Relaxed crystal structures

ThNiIn (P-62m), relaxed in r2SCAN:
{"group": "P-62m", "cell": {"a": 7.324, "c": 4.152}, "sites": [["Th", "3f", 0.4182, 0, 0], ["Ni", "1a", 0, 0, 0], ["Ni", "2d", "1/3", "2/3", 0.5], ["In", "3g", 0.7576, 0, 0.5]]}

Th2ZrH6 (P-62m), relaxed in r2SCAN:
{"group": "P-62m", "cell": {"a": 5.972, "c": 3.27}, "sites": [["Zr", "1a", 0, 0, 0], ["Th", "2d", "1/3", "2/3", 0.5], ["H", "3f", 0.6377, 0, 0], ["H", "3g", 0.2248, 0, 0.5]]}

ThIrSn (P-62m), relaxed in PBEsol:
{"group": "P-62m", "cell": {"a": 7.476, "c": 4.107}, "sites": [["Th", "3f", 0.4122, 0, 0], ["Ir", "1a", 0, 0, 0], ["Ir", "2d", "1/3", "2/3", 0.5], ["Sn", "3g", 0.7489, 0, 0.5]]}

Th3OsIr2Sn3 (P-62m), relaxed in PBEsol:
{"group": "P-62m", "cell": {"a": 7.463, "c": 4.116}, "sites": [["Th", "3f", 0.4115, 0, 0], ["Os", "1a", 0, 0, 0], ["Ir", "2d", "1/3", "2/3", 0.5], ["Sn", "3g", 0.7514, 0, 0.5]]}

ThMgIr (P-62m), relaxed in r2SCAN:
{"group": "P-62m", "cell": {"a": 7.469, "c": 4.067}, "sites": [["Th", "3f", 0.4161, 0, 0], ["Ir", "1a", 0, 0, 0], ["Ir", "2d", "1/3", "2/3", 0.5], ["Mg", "3g", 0.7646, 0, 0.5]]}

Th3RhAl3Si2 (P-62m), relaxed in r2SCAN:
{"group": "P-62m", "cell": {"a": 7.08, "c": 4.369}, "sites": [["Th", "3f", 0.4107, 0, 0], ["Rh", "1a", 0, 0, 0], ["Si", "2d", "1/3", "2/3", 0.5], ["Al", "3g", 0.7737, 0, 0.5]]}

ThPtGa (P-62m), relaxed in PBEsol:
{"group": "P-62m", "cell": {"a": 7.253, "c": 4.081}, "sites": [["Th", "3f", 0.4152, 0, 0], ["Pt", "1a", 0, 0, 0], ["Pt", "2d", "1/3", "2/3", 0.5], ["Ga", "3g", 0.7595, 0, 0.5]]}

ThIrGe (P-62m), relaxed in r2SCAN:
{"group": "P-62m", "cell": {"a": 7.315, "c": 4.004}, "sites": [["Th", "3f", 0.4128, 0, 0], ["Ir", "1a", 0, 0, 0], ["Ir", "2d", "1/3", "2/3", 0.5], ["Ge", "3g", 0.7549, 0, 0.5]]}
